Relaxed structures from a DFT study of interstitial O in a stack of amorphous SiO2 between Pt(111) electrodes

They can include metastable forms and reference structures, such as a clean host or a free molecule. Learned potentials proposed many of the starting structures, and made any amorphous part.

A periodic cell (O77Pt75Si38), relaxed in r2SCAN:
190
Lattice="10.0476 0 0 0.3865 10.0402 0 0.9044 -0.2155 30.2441" pbc="T T T"
Pt 0.39 5.572 0.027
Pt 1.245 8.221 0.032
Pt 9.007 0.16 0.143
Pt 4.293 1.482 0.079
Pt 6.921 2.221 0.062
Pt 9.602 2.853 0.083
Pt 7.681 4.874 0.148
Pt 5.795 6.838 0.108
Pt 8.542 7.542 0.146
Pt 3.908 8.839 0.059
Pt 6.643 9.577 0.074
Pt 1.622 0.799 0.152
Pt 2.415 3.435 0.209
Pt 5.907 1.049 2.32
Pt 8.627 1.79 2.283
Pt 2.047 5.071 2.349
Pt 10.165 7.03 2.278
Pt 2.839 7.706 2.297
Pt 3.196 0.368 2.41
Pt 1.259 2.393 2.444
Pt 3.969 3.06 2.393
Pt 6.611 3.755 2.358
Pt 9.366 4.422 2.412
Pt 4.717 5.73 2.354
Pt 7.41 6.41 2.431
Pt 5.523 8.425 2.351
Pt 8.236 9.101 2.398
Pt 0.892 9.72 2.421
Pt 1.687 6.651 4.543
Pt 4.789 -0.023 4.589
Pt 7.5 0.644 4.56
Pt 5.529 2.641 4.579
Pt 8.245 3.303 4.63
Pt 3.623 4.649 4.624
Pt 4.388 7.331 4.63
Pt 7.083 7.988 4.623
Pt 9.79 8.595 4.599
Pt 10.181 1.264 4.654
Pt 2.806 1.937 4.701
Pt 0.914 3.966 4.651
Pt 6.324 5.309 4.703
Pt 9.017 5.954 4.655
Pt 2.44 9.339 4.652
Pt 9.033 0.163 6.824
Pt 7.089 2.209 6.803
Pt 1.311 8.208 6.827
Pt 3.989 8.922 6.84
Pt 6.694 9.554 6.824
Pt 4.392 1.549 6.869
Pt 9.811 2.836 6.87
Pt 2.463 3.531 6.898
Pt 5.159 4.234 6.919
Pt 0.562 5.519 6.86
Pt 3.269 6.209 6.869
Pt 5.923 6.896 6.949
Pt 8.643 7.528 6.868
Pt 7.892 4.886 7.008
Pt 1.719 0.881 7.114
Pt 5.969 1.113 9.068
Pt 8.595 1.682 9.112
Pt 2.175 5.133 9.119
Pt 10.225 7.066 9.115
Pt 2.811 7.729 9.13
Pt 5.521 8.375 9.096
Pt 8.253 9.124 9.096
Pt 3.999 3.089 9.172
Pt 6.644 3.696 9.205
Pt 9.299 4.382 9.164
Pt 7.516 6.44 9.225
Pt 0.829 9.681 9.214
Pt 3.149 0.349 9.285
Pt 1.245 2.332 9.275
Pt 4.824 5.717 9.492
O 10.422 3.619 10.756
O 4.874 9.562 10.764
O 7.312 6.86 11.175
Si 5.847 6.221 11.528
Si 9.964 3.33 12.286
O 4.934 7.333 12.311
Si 4.911 8.959 12.284
O 6.168 4.967 12.522
O 9.428 1.828 12.562
O 8.806 4.373 12.726
O 3.564 9.491 13.007
O 6.294 9.476 12.96
O 1.328 3.392 13.101
Si 7.404 4.628 13.514
Si 9.542 1.124 14.023
O 8.266 0.143 14.142
O 0.889 0.321 14.111
O 3.52 4.701 14.162
Si 2.534 9.365 14.24
O 6.994 3.266 14.288
Si 1.933 4.246 14.301
O 1.96 7.86 14.33
Si 7.103 9.736 14.335
O 0.915 5.479 14.468
O 7.592 5.841 14.57
O 5.932 0.919 15.042
O 9.564 2.306 15.166
Si 0.979 6.915 15.188
O 9.547 7.528 15.222
O 7.091 8.376 15.223
Si 6.338 2.408 15.495
Si 8.021 7.083 15.514
O 3.392 9.681 15.568
Si 3.787 4.175 15.714
O 2.267 3.499 15.751
O 4.993 3.165 15.965
O 7.457 2.233 16.66
Si 9.02 2.679 16.663
O 3.909 5.423 16.725
O 1.547 6.72 16.692
O 9.009 4.245 17.136
O 7.916 6.636 17.068
Si 3.523 9.463 17.149
Si 2.944 6.491 17.473
O 4.468 0.183 17.643
O 3.705 7.911 17.55
O 9.956 1.878 17.695
O 1.801 0.025 17.831
Si 8.023 5.289 17.944
O 6.525 4.668 18.078
Si 10.564 0.65 18.529
O 5.562 2.316 18.69
O 2.629 5.919 18.939
O 9.744 9.614 18.894
Si 4.96 0.866 19.001
Si 5.928 3.758 19.279
O 8.496 5.596 19.487
O 6.084 -0.023 19.8
O 4.602 4.414 19.917
O 3.665 1.06 19.982
O 0.702 1.011 20.144
Si 3.325 5.332 20.269
O 7.131 3.598 20.368
Si 9.403 0.115 20.458
O 8.172 1.11 20.845
Si 8.182 4.74 20.86
O 2.216 4.458 21.058
Si 6.707 0.52 21.224
O 3.83 6.578 21.151
O 9.615 4.254 21.433
Si 3.981 0.696 21.521
O 9.827 8.956 21.547
O 4.406 9.128 21.597
O 5.461 1.373 21.829
Si 0.988 4.617 22.106
O 7.372 5.427 22.086
Si 4.257 7.673 22.244
O 7.444 9.532 22.423
O 2.966 1.26 22.616
O 1.031 6.151 22.678
O 5.693 7.274 22.837
Si 8.848 8.849 22.855
Si 7.026 6.48 23.256
O 8.376 7.383 23.328
O 3.068 7.765 23.349
O 1.241 3.657 23.397
Si 1.948 6.736 23.895
O 9.688 9.515 24.074
Si 3.249 1.323 24.2
O 4.412 0.266 24.649
O 3.497 2.886 24.591
O 2.741 5.47 24.552
Si 2.241 3.931 24.651
O 6.705 5.897 24.753
O 1.908 0.883 24.984
O 11.052 7.454 24.986
Si 10.109 8.7 25.425
O 4.921 7.673 25.586
Si 4.921 9.272 25.918
O 1.448 3.748 26.049
Si 5.896 6.445 26.062
O 8.712 8.283 26.077
Si 1.841 0.352 26.514
O 10.925 9.523 26.56
O 6.352 9.552 26.626
O 5.103 5.246 26.808
O 3.599 9.569 26.831
Si 7.532 8.535 27.146
O 6.851 7.053 27.231
O 1.752 1.594 27.539
Si 1.891 3.212 27.506
O 3.458 3.591 27.745
Si 4.58 4.675 28.239
O 8.215 9.097 28.462
O 10.993 3.856 28.65
Pt 5.94 3.963 29.998
Pt 4.01 5.981 30.059

A periodic cell (O77Pt75Si38), relaxed in r2SCAN:
190
Lattice="10.0476 0 0 0.3865 10.0402 0 0.9044 -0.2155 30.2441" pbc="T T T"
Pt 0.324 5.54 0.04
Pt 1.169 8.192 0.042
Pt 4.205 1.463 0.083
Pt 6.834 2.198 0.071
Pt 9.515 2.822 0.084
Pt 5.728 6.822 0.121
Pt 3.83 8.824 0.061
Pt 6.562 9.557 0.088
Pt 8.926 0.13 0.159
Pt 1.531 0.773 0.155
Pt 2.334 3.424 0.216
Pt 7.607 4.847 0.158
Pt 8.473 7.512 0.163
Pt 5.81 1.012 2.33
Pt 8.532 1.753 2.289
Pt 10.064 6.998 2.297
Pt 2.741 7.681 2.299
Pt 3.093 0.342 2.408
Pt 1.166 2.362 2.437
Pt 3.878 3.033 2.383
Pt 6.517 3.722 2.368
Pt 9.27 4.39 2.423
Pt 1.949 5.044 2.364
Pt 4.62 5.701 2.36
Pt 7.311 6.375 2.447
Pt 5.424 8.396 2.365
Pt 8.136 9.057 2.423
Pt 0.789 9.684 2.434
Pt 7.392 0.592 4.581
Pt 5.416 2.592 4.581
Pt 8.13 3.249 4.622
Pt 3.503 4.607 4.619
Pt 1.557 6.619 4.56
Pt 4.263 7.291 4.618
Pt 9.683 8.571 4.634
Pt 5.077 9.965 4.601
Pt 10.08 1.239 4.663
Pt 2.696 1.897 4.692
Pt 0.786 3.945 4.661
Pt 6.208 5.27 4.712
Pt 8.898 5.921 4.682
Pt 6.973 7.946 4.658
Pt 2.333 9.305 4.662
Pt 4.261 1.48 6.849
Pt 6.963 2.175 6.808
Pt 3.898 8.862 6.84
Pt 8.905 0.126 6.86
Pt 9.68 2.835 6.871
Pt 2.319 3.481 6.868
Pt 5.017 4.173 6.901
Pt 10.452 5.523 6.929
Pt 3.142 6.165 6.857
Pt 8.493 7.472 6.925
Pt 1.174 8.158 6.859
Pt 6.621 9.503 6.897
Pt 7.74 4.845 7.005
Pt 5.802 6.835 6.961
Pt 1.563 0.805 7.123
Pt 5.82 1.101 9.068
Pt 8.456 1.7 9.082
Pt 3.852 3.023 9.149
Pt 2.016 5.062 9.098
Pt 2.702 7.672 9.102
Pt 5.386 8.293 9.114
Pt 1.128 2.316 9.243
Pt 6.487 3.678 9.211
Pt 9.109 4.364 9.191
Pt 10.032 6.931 9.229
Pt 8.025 9.061 9.206
Pt 0.773 9.71 9.246
Pt 3.062 0.308 9.257
Pt 7.265 6.362 9.441
Pt 4.588 5.633 9.468
O 9.613 8.567 10.373
O 10.393 3.631 10.718
O 4.88 9.608 10.757
Si 5.866 6.159 11.297
O 5.27 7.376 12.198
Si 10.069 3.366 12.277
Si 5.067 8.995 12.25
O 6.439 5.076 12.357
O 9.528 1.874 12.585
O 8.971 4.442 12.781
O 6.448 9.549 12.907
O 1.466 3.445 13.03
O 3.733 9.41 13.064
Si 7.534 4.692 13.486
Si 9.674 1.155 14.032
O 1.028 0.355 14.074
O 3.631 4.767 14.133
O 8.393 0.179 14.168
O 7.055 3.332 14.22
Si 2.046 4.287 14.253
O 2.028 7.877 14.331
Si 2.645 9.363 14.25
Si 7.219 9.793 14.311
O 1.009 5.497 14.451
O 7.637 5.895 14.558
O 6.029 0.977 14.996
O 9.698 2.333 15.182
Si 1.049 6.928 15.182
O 9.616 7.538 15.21
O 7.173 8.432 15.201
Si 6.43 2.469 15.446
Si 8.083 7.127 15.51
O 3.453 9.681 15.605
O 2.378 3.528 15.696
Si 3.885 4.229 15.686
O 5.094 3.225 15.935
O 7.547 2.294 16.609
Si 9.113 2.723 16.662
O 3.979 5.47 16.709
O 1.602 6.734 16.69
O 9.09 4.291 17.13
O 7.969 6.673 17.061
Si 3.568 9.48 17.189
Si 2.993 6.502 17.482
O 3.731 7.93 17.609
O 4.52 0.192 17.672
O 10.004 1.918 17.73
O 1.848 0.066 17.855
Si 8.087 5.323 17.939
O 6.593 4.689 18.063
Si 10.612 0.685 18.563
O 5.618 2.339 18.672
O 2.668 5.883 18.924
O 9.792 9.649 18.927
Si 5.019 0.894 19.018
Si 5.993 3.779 19.264
O 8.548 5.626 19.486
O 6.147 0.013 19.818
O 4.674 4.438 19.914
O 3.729 1.094 20.004
O 0.755 1.036 20.179
O 7.198 3.61 20.348
Si 3.38 5.335 20.265
Si 9.456 0.138 20.496
O 8.227 1.132 20.893
Si 8.243 4.754 20.853
O 2.288 4.454 21.07
O 3.863 6.608 21.119
Si 6.759 0.54 21.253
O 9.679 4.259 21.406
Si 4.033 0.713 21.544
O 9.876 8.972 21.579
O 4.451 9.144 21.61
O 5.513 1.388 21.86
Si 1.045 4.614 22.102
O 7.434 5.421 22.089
Si 4.298 7.678 22.235
O 7.482 9.53 22.436
O 3.011 1.27 22.637
O 1.079 6.146 22.675
O 5.735 7.262 22.814
Si 8.883 8.85 22.879
Si 7.063 6.472 23.257
O 8.408 7.381 23.343
O 3.115 7.747 23.348
O 1.275 3.65 23.392
Si 1.988 6.729 23.899
O 9.705 9.514 24.111
Si 3.278 1.317 24.225
O 3.507 2.88 24.63
O 2.759 5.459 24.573
O 4.45 0.269 24.669
Si 2.249 3.921 24.668
O 6.716 5.883 24.745
O 1.937 0.854 24.995
O 1.041 7.452 24.981
Si 10.142 8.685 25.449
O 4.946 7.671 25.583
Si 4.958 9.266 25.933
O 1.42 3.732 26.045
Si 5.905 6.43 26.058
O 8.757 8.25 26.113
Si 1.874 0.336 26.532
O 6.395 9.53 26.634
O 10.964 9.498 26.585
O 5.094 5.244 26.805
O 3.64 9.567 26.851
O 6.868 7.021 27.224
Si 7.559 8.498 27.163
O 1.762 1.584 27.546
Si 1.86 3.204 27.511
O 3.419 3.615 27.736
Si 4.549 4.685 28.235
O 8.213 9.035 28.504
O 10.942 3.823 28.653
Pt 5.864 3.946 30.01
Pt 3.946 5.969 30.061

A periodic cell (O77Pt75Si38), relaxed in r2SCAN:
190
Lattice="10.0476 0 0 0.3865 10.0402 0 0.9044 -0.2155 30.2441" pbc="T T T"
Pt 4.081 1.783 0.031
Pt 9.455 3.108 0.01
Pt 8.776 0.416 0.115
Pt 1.421 1.04 0.091
Pt 2.155 3.726 0.145
Pt 7.528 5.131 0.103
Pt 0.295 5.781 0.07
Pt 5.547 7.019 0.123
Pt 8.489 7.756 0.079
Pt 3.726 9.09 0.055
Pt 6.414 9.937 0.055
Pt 2.971 0.601 2.346
Pt 5.676 1.281 2.262
Pt 8.373 2.018 2.253
Pt 3.727 3.31 2.32
Pt 6.367 4.007 2.288
Pt 1.807 5.336 2.326
Pt 4.491 5.981 2.29
Pt 9.877 7.325 2.293
Pt 2.604 7.936 2.258
Pt 1.007 2.633 2.359
Pt 9.116 4.679 2.358
Pt 7.177 6.651 2.403
Pt 5.295 8.647 2.36
Pt 7.978 9.328 2.356
Pt 0.66 9.954 2.352
Pt 7.211 0.853 4.541
Pt 5.274 2.848 4.503
Pt 3.37 4.871 4.54
Pt 1.414 6.889 4.515
Pt 4.518 0.182 4.562
Pt 9.895 1.51 4.573
Pt 2.548 2.17 4.592
Pt 7.972 3.517 4.558
Pt 0.633 4.196 4.581
Pt 4.137 7.522 4.623
Pt 6.831 8.191 4.628
Pt 9.529 8.856 4.586
Pt 2.183 9.552 4.594
Pt 6.078 5.518 4.689
Pt 8.752 6.184 4.659
Pt 8.732 0.355 6.782
Pt 4.111 1.742 6.78
Pt 6.802 2.43 6.76
Pt 9.509 3.077 6.823
Pt 2.176 3.736 6.805
Pt 10.337 5.735 6.836
Pt 3.022 6.388 6.839
Pt 1.033 8.378 6.825
Pt 3.739 9.08 6.799
Pt 6.439 9.736 6.807
Pt 1.376 1.069 6.876
Pt 4.891 4.421 6.852
Pt 8.362 7.695 6.908
Pt 7.637 5.078 7.013
Pt 5.684 7.063 7.011
Pt 5.668 1.279 9.03
Pt 8.313 1.834 9.036
Pt 1.883 5.312 9.042
Pt 2.927 0.559 9.061
Pt 1.041 2.442 9.1
Pt 3.718 3.234 9.096
Pt 2.607 7.943 9.113
Pt 5.233 8.66 9.131
Pt 8 9.271 9.095
Pt 10.661 9.912 9.126
Pt 6.355 3.863 9.16
Pt 9.066 4.428 9.172
Pt 10.044 7.347 9.158
Pt 4.455 5.848 9.464
Pt 7.043 6.693 9.487
O 8.86 6.157 10.238
O 10.373 3.628 10.695
O 5.03 9.531 10.942
Si 5.767 6.079 11.344
Si 10.112 3.296 12.251
O 6.516 4.971 12.269
O 5.224 7.226 12.348
Si 5.237 8.862 12.379
O 9.563 1.81 12.585
O 9.043 4.369 12.82
O 1.545 3.316 12.946
O 6.706 9.26 12.96
O 4.025 9.401 13.304
Si 7.575 4.613 13.453
O 1.193 0.315 13.941
Si 9.815 1.061 14.004
O 3.831 4.517 13.993
Si 2.211 4.17 14.114
O 8.585 0.034 14.198
O 7.109 3.255 14.204
O 1.282 5.472 14.221
Si 2.797 9.371 14.332
O 2.202 7.876 14.404
Si 7.417 9.638 14.354
O 7.641 5.828 14.518
O 6.18 0.843 14.938
Si 1.212 6.819 15.091
O 9.748 7.345 15.091
O 9.851 2.182 15.204
O 7.368 8.344 15.336
Si 6.539 2.336 15.416
Si 8.227 6.983 15.492
O 2.471 3.461 15.598
Si 4.016 4.068 15.586
O 3.391 9.791 15.767
O 5.175 3.03 15.929
O 4.134 5.358 16.545
O 7.659 2.154 16.575
O 1.696 6.508 16.604
Si 9.241 2.51 16.681
O 8.201 6.476 17.027
O 9.274 4.069 17.166
Si 3.619 9.363 17.292
Si 3.116 6.33 17.355
O 3.814 7.775 17.487
O 4.599 0.008 17.802
O 10.051 1.621 17.759
Si 8.272 5.137 17.913
O 6.761 4.534 18.022
O 2.321 9.86 18.116
Si 0.623 0.487 18.724
O 5.717 2.209 18.666
O 2.828 5.663 18.784
Si 5.132 0.78 19.094
Si 6.142 3.647 19.231
O 9.879 9.457 19.186
O 8.726 5.461 19.453
O 6.276 -0.065 19.917
O 4.862 4.361 19.901
O 3.862 1.026 20.098
Si 3.517 5.214 20.167
O 0.834 0.946 20.317
O 7.352 3.448 20.305
Si 9.577 0.023 20.726
Si 8.42 4.573 20.801
O 2.439 4.332 20.985
O 3.898 6.554 20.97
O 8.341 1.018 21.093
O 9.846 4.038 21.335
Si 6.866 0.414 21.378
Si 4.156 0.583 21.618
O 4.559 9.013 21.64
O 10.013 8.907 21.871
O 5.623 1.259 21.982
Si 1.203 4.421 22.029
O 7.657 5.281 22.033
Si 4.381 7.511 22.165
O 7.548 9.367 22.544
O 1.167 5.933 22.661
O 5.83 7.03 22.655
O 3.157 1.079 22.75
Si 8.922 8.704 23.087
Si 7.133 6.261 23.191
O 1.484 3.417 23.27
O 3.231 7.499 23.314
O 8.418 7.219 23.493
Si 2.071 6.527 23.884
Si 3.499 1.141 24.322
O 9.624 9.325 24.417
Si 2.336 3.694 24.623
O 2.787 5.254 24.607
O 6.647 5.553 24.585
O 3.647 2.718 24.693
O 4.738 0.181 24.804
O 1.142 7.299 24.952
O 2.187 0.575 25.068
O 5.143 7.548 25.465
Si 10.301 8.47 25.634
O 1.388 3.376 25.887
Si 5.919 6.175 25.903
Si 5.218 9.088 25.989
Si 2.142 0.104 26.615
O 9.093 7.966 26.556
O 4.932 5.155 26.68
O 1.193 9.258 26.692
O 6.654 9.188 26.756
O 3.917 9.351 26.943
O 7.015 6.579 27.016
Si 7.677 8.023 27.296
Si 1.725 2.996 27.424
O 2.047 1.395 27.573
O 3.143 3.744 27.764
Si 4.347 4.771 28.154
O 10.523 3.413 28.316
O 7.862 8.185 28.9
Pt 5.73 4.173 29.923
Pt 3.822 6.207 29.904
Pt 7.663 2.293 30.241
Pt 1.995 8.222 30.231

A periodic cell (O77Pt75Si38), relaxed in r2SCAN:
190
Lattice="10.0476 0 0 0.3865 10.0402 0 0.9044 -0.2155 30.2441" pbc="T T T"
Pt 0.367 5.569 0.022
Pt 1.216 8.217 0.032
Pt 3.878 8.844 0.046
Pt 8.976 0.16 0.142
Pt 1.589 0.799 0.143
Pt 4.265 1.485 0.074
Pt 6.891 2.215 0.053
Pt 9.57 2.849 0.073
Pt 7.658 4.874 0.137
Pt 5.775 6.845 0.097
Pt 8.517 7.539 0.148
Pt 6.613 9.572 0.066
Pt 2.387 3.444 0.204
Pt 5.88 1.041 2.315
Pt 8.594 1.781 2.279
Pt 6.579 3.754 2.346
Pt 2.009 5.079 2.343
Pt 4.685 5.734 2.341
Pt 10.125 7.031 2.285
Pt 2.804 7.71 2.286
Pt 5.494 8.423 2.345
Pt 3.162 0.364 2.395
Pt 1.222 2.391 2.424
Pt 3.937 3.061 2.377
Pt 9.326 4.423 2.403
Pt 7.373 6.405 2.435
Pt 8.203 9.087 2.404
Pt 0.857 9.715 2.418
Pt 1.639 6.658 4.543
Pt 7.464 0.627 4.565
Pt 10.146 1.266 4.65
Pt 5.489 2.632 4.557
Pt 8.2 3.294 4.609
Pt 0.858 3.975 4.631
Pt 3.578 4.647 4.599
Pt 4.346 7.325 4.608
Pt 7.047 7.975 4.646
Pt 9.754 8.604 4.619
Pt 5.145 9.999 4.58
Pt 2.768 1.935 4.669
Pt 6.284 5.31 4.706
Pt 8.966 5.963 4.667
Pt 2.404 9.336 4.653
Pt 8.964 0.168 6.844
Pt 4.339 1.513 6.831
Pt 7.027 2.227 6.779
Pt 2.393 3.521 6.85
Pt 3.237 6.193 6.842
Pt 1.255 8.187 6.844
Pt 3.989 8.881 6.835
Pt 9.738 2.882 6.85
Pt 5.095 4.208 6.885
Pt 0.49 5.55 6.861
Pt 8.577 7.528 6.94
Pt 6.676 9.538 6.851
Pt 1.653 0.853 7.049
Pt 7.823 4.918 7.024
Pt 5.909 6.867 6.985
Pt 5.899 1.111 9.043
Pt 8.522 1.735 9.066
Pt 3.899 3.02 9.12
Pt 2.039 5.09 9.071
Pt 2.778 7.697 9.086
Pt 5.497 8.295 9.131
Pt 3.105 0.315 9.215
Pt 1.179 2.309 9.204
Pt 6.546 3.699 9.18
Pt 9.191 4.408 9.185
Pt 10.204 7.042 9.224
Pt 8.169 9.197 9.225
Pt 0.79 9.697 9.187
Pt 4.614 5.627 9.44
Pt 7.255 6.278 9.695
O 8.645 7.604 10.364
O 10.397 3.601 10.726
O 4.882 9.567 10.752
Si 5.701 6.079 11.396
O 5.12 7.332 12.249
Si 10.009 3.336 12.268
Si 4.994 8.964 12.254
O 6.288 5.015 12.464
O 9.467 1.842 12.578
O 8.879 4.403 12.739
O 6.377 9.487 12.93
O 3.65 9.429 13.025
O 1.388 3.407 13.061
Si 7.472 4.645 13.509
Si 9.608 1.128 14.028
O 0.957 0.321 14.084
O 3.572 4.722 14.131
O 8.329 0.15 14.163
Si 2.592 9.35 14.237
O 7.033 3.278 14.251
Si 1.984 4.254 14.27
O 1.999 7.852 14.329
Si 7.16 9.75 14.322
O 0.957 5.477 14.457
O 7.622 5.852 14.571
O 5.975 0.934 15.015
O 9.638 2.306 15.177
Si 1.015 6.91 15.183
O 9.584 7.526 15.213
O 7.131 8.39 15.211
Si 6.385 2.422 15.469
Si 8.055 7.096 15.516
O 3.431 9.67 15.573
O 2.326 3.506 15.717
Si 3.838 4.196 15.687
O 5.047 3.191 15.937
O 7.504 2.249 16.631
Si 9.067 2.691 16.662
O 3.949 5.447 16.695
O 1.574 6.713 16.689
O 9.046 4.26 17.125
O 7.948 6.649 17.068
Si 3.551 9.467 17.158
Si 2.973 6.489 17.468
O 4.503 0.179 17.643
O 3.715 7.916 17.573
O 9.98 1.898 17.719
O 1.832 0.051 17.824
Si 8.057 5.297 17.94
O 6.561 4.671 18.068
Si 10.597 0.662 18.539
O 5.602 2.316 18.672
O 2.661 5.886 18.92
O 9.78 9.62 18.896
Si 4.998 0.869 18.997
Si 5.966 3.757 19.268
O 8.525 5.602 19.483
O 6.12 -0.02 19.797
O 4.641 4.408 19.912
O 3.703 1.07 19.975
O 0.737 1.009 20.155
Si 3.36 5.323 20.261
O 7.17 3.594 20.353
Si 9.436 0.112 20.465
O 8.205 1.109 20.851
Si 8.215 4.739 20.854
O 2.254 4.451 21.056
O 3.856 6.584 21.124
Si 6.739 0.519 21.226
O 9.65 4.25 21.415
Si 4.01 0.699 21.516
O 9.854 8.95 21.549
O 4.429 9.131 21.586
O 5.492 1.373 21.826
Si 1.02 4.612 22.097
O 7.403 5.416 22.082
Si 4.283 7.672 22.226
O 7.469 9.527 22.421
O 2.992 1.266 22.607
O 1.059 6.146 22.666
O 5.72 7.268 22.813
Si 8.871 8.842 22.856
Si 7.047 6.473 23.249
O 8.397 7.375 23.324
O 3.094 7.755 23.333
O 1.264 3.651 23.387
Si 1.974 6.73 23.885
O 9.706 9.508 24.077
Si 3.267 1.321 24.193
O 2.761 5.463 24.545
O 4.432 0.263 24.632
O 3.512 2.882 24.592
Si 2.256 3.926 24.648
O 6.713 5.892 24.742
O 1.926 0.875 24.974
O 11.078 7.449 24.973
Si 10.134 8.69 25.425
O 4.935 7.672 25.57
Si 4.945 9.271 25.903
O 1.448 3.745 26.036
Si 5.904 6.443 26.053
O 8.743 8.266 26.083
Si 1.865 0.349 26.507
O 6.381 9.547 26.598
O 10.954 9.511 26.556
O 5.105 5.249 26.799
O 3.627 9.575 26.822
Si 7.551 8.528 27.137
O 6.862 7.049 27.218
O 1.764 1.592 27.528
Si 1.884 3.211 27.499
O 3.448 3.604 27.735
Si 4.572 4.685 28.231
O 8.214 9.098 28.459
O 10.974 3.845 28.637
Pt 5.915 3.965 29.996
Pt 3.989 5.988 30.048

A periodic cell (O77Pt75Si38), relaxed in r2SCAN:
190
Lattice="10.0476 0 0 0.3865 10.0402 0 0.9044 -0.2155 30.2441" pbc="T T T"
Pt 4.116 1.796 0.025
Pt 9.485 3.128 0.015
Pt 3.764 9.111 0.046
Pt 8.811 0.434 0.12
Pt 1.459 1.059 0.095
Pt 2.197 3.745 0.135
Pt 7.562 5.149 0.094
Pt 0.331 5.799 0.067
Pt 5.596 7.05 0.101
Pt 8.524 7.78 0.071
Pt 6.45 9.957 0.051
Pt 2.65 7.964 2.247
Pt 5.731 1.304 2.257
Pt 8.426 2.041 2.258
Pt 1.063 2.666 2.349
Pt 3.782 3.333 2.308
Pt 6.418 4.03 2.275
Pt 9.167 4.705 2.344
Pt 1.859 5.363 2.309
Pt 4.544 6.009 2.259
Pt 9.923 7.358 2.283
Pt 3.019 0.621 2.352
Pt 7.224 6.677 2.398
Pt 5.344 8.672 2.355
Pt 8.023 9.351 2.365
Pt 0.702 9.992 2.361
Pt 7.279 0.882 4.547
Pt 5.333 2.877 4.49
Pt 8.03 3.556 4.537
Pt 3.425 4.901 4.521
Pt 1.473 6.916 4.496
Pt 4.584 0.207 4.561
Pt 9.978 1.534 4.579
Pt 2.615 2.199 4.588
Pt 0.697 4.23 4.568
Pt 8.808 6.218 4.636
Pt 4.185 7.553 4.598
Pt 6.884 8.222 4.638
Pt 9.589 8.883 4.587
Pt 2.253 9.58 4.599
Pt 6.122 5.557 4.671
Pt 6.872 2.46 6.736
Pt 8.806 0.38 6.804
Pt 4.189 1.756 6.776
Pt 9.582 3.103 6.772
Pt 2.252 3.76 6.791
Pt 4.956 4.449 6.836
Pt 10.401 5.767 6.809
Pt 3.089 6.415 6.821
Pt 1.103 8.412 6.787
Pt 3.813 9.102 6.82
Pt 6.502 9.761 6.827
Pt 1.464 1.102 6.902
Pt 8.407 7.745 6.906
Pt 7.687 5.128 6.978
Pt 5.742 7.112 7.014
Pt 5.726 1.285 9.012
Pt 8.399 1.945 9.017
Pt 1.949 5.326 9.036
Pt 2.945 0.61 9.085
Pt 1.072 2.526 9.111
Pt 3.789 3.258 9.081
Pt 6.463 3.855 9.144
Pt 9.158 4.545 9.13
Pt 9.958 7.254 9.099
Pt 2.575 7.936 9.079
Pt 8.191 9.425 9.122
Pt 0.718 9.91 9.126
Pt 5.19 8.635 9.173
Pt 4.571 5.849 9.416
Pt 7.319 6.397 9.574
O 6.973 8.301 10.17
O 10.352 3.663 10.71
O 4.73 9.526 10.949
Si 5.806 5.978 11.348
Si 10.075 3.278 12.252
O 6.415 4.854 12.344
O 5.297 7.208 12.27
Si 5.155 8.842 12.342
O 9.535 1.784 12.568
O 8.985 4.336 12.816
O 6.598 9.342 12.912
O 1.499 3.292 12.967
O 3.962 9.277 13.342
Si 7.528 4.536 13.487
O 1.122 0.25 13.943
Si 9.754 1.024 13.989
O 3.764 4.509 14.03
O 8.501 0.019 14.164
O 7.101 3.172 14.241
Si 2.151 4.133 14.152
O 1.196 5.416 14.284
Si 7.33 9.625 14.319
Si 2.726 9.311 14.354
O 7.589 5.76 14.537
O 2.132 7.819 14.457
O 6.111 0.797 14.991
Si 1.132 6.772 15.139
O 9.676 7.317 15.109
O 9.794 2.139 15.197
O 7.278 8.293 15.25
Si 6.494 2.286 15.458
Si 8.148 6.951 15.481
O 2.427 3.407 15.625
Si 3.962 4.041 15.616
O 3.324 9.769 15.778
O 5.141 3.02 15.947
O 7.621 2.103 16.611
O 4.06 5.326 16.583
Si 9.197 2.491 16.675
O 1.612 6.47 16.655
O 8.109 6.472 17.025
O 9.21 4.064 17.124
Si 3.57 9.345 17.301
Si 3.045 6.307 17.387
O 3.741 7.754 17.497
O 4.562 -0.027 17.805
O 10.035 1.64 17.764
Si 8.214 5.122 17.897
O 6.711 4.506 18.023
O 2.29 9.866 18.136
Si 0.591 0.501 18.731
O 5.695 2.172 18.672
O 2.772 5.656 18.826
Si 5.098 0.747 19.096
Si 6.102 3.617 19.235
O 9.843 9.472 19.184
O 8.69 5.438 19.432
O 6.236 -0.096 19.93
O 4.809 4.315 19.895
O 3.824 1.011 20.091
Si 3.482 5.183 20.189
O 0.792 0.961 20.324
O 7.311 3.441 20.313
Si 9.537 0.033 20.726
Si 8.384 4.569 20.791
O 2.406 4.303 21.011
O 3.895 6.508 20.998
O 8.293 1.017 21.092
O 9.806 4.039 21.34
Si 6.826 0.4 21.387
Si 4.111 0.564 21.612
O 4.509 8.994 21.621
O 9.982 8.914 21.868
O 5.576 1.241 21.983
Si 1.162 4.411 22.042
O 7.622 5.301 22.01
Si 4.357 7.499 22.172
O 7.525 9.373 22.567
O 3.113 1.054 22.748
O 1.138 5.927 22.667
O 5.815 7.055 22.672
Si 8.904 8.707 23.093
Si 7.115 6.269 23.186
O 1.435 3.409 23.287
O 3.205 7.495 23.319
O 8.406 7.218 23.492
Si 2.049 6.518 23.886
Si 3.475 1.129 24.316
O 9.618 9.321 24.42
Si 2.319 3.685 24.621
O 2.774 5.243 24.597
O 6.636 5.549 24.575
O 3.63 2.708 24.671
O 4.716 0.169 24.796
O 1.126 7.287 24.961
O 2.168 0.574 25.077
O 5.128 7.54 25.465
Si 10.292 8.465 25.639
O 1.392 3.372 25.9
Si 5.909 6.168 25.895
Si 5.203 9.081 25.985
Si 2.131 0.099 26.623
O 9.082 7.967 26.56
O 4.929 5.142 26.67
O 1.184 9.251 26.7
O 6.64 9.182 26.75
O 3.907 9.346 26.944
O 7.007 6.574 27.007
Si 7.664 8.018 27.292
Si 1.735 2.993 27.433
O 2.043 1.389 27.583
O 3.158 3.732 27.775
Si 4.36 4.77 28.153
O 10.535 3.423 28.32
O 7.857 8.177 28.897
Pt 5.766 4.196 29.914
Pt 3.86 6.228 29.891
Pt 7.697 2.312 30.233
Pt 2.033 8.241 30.238
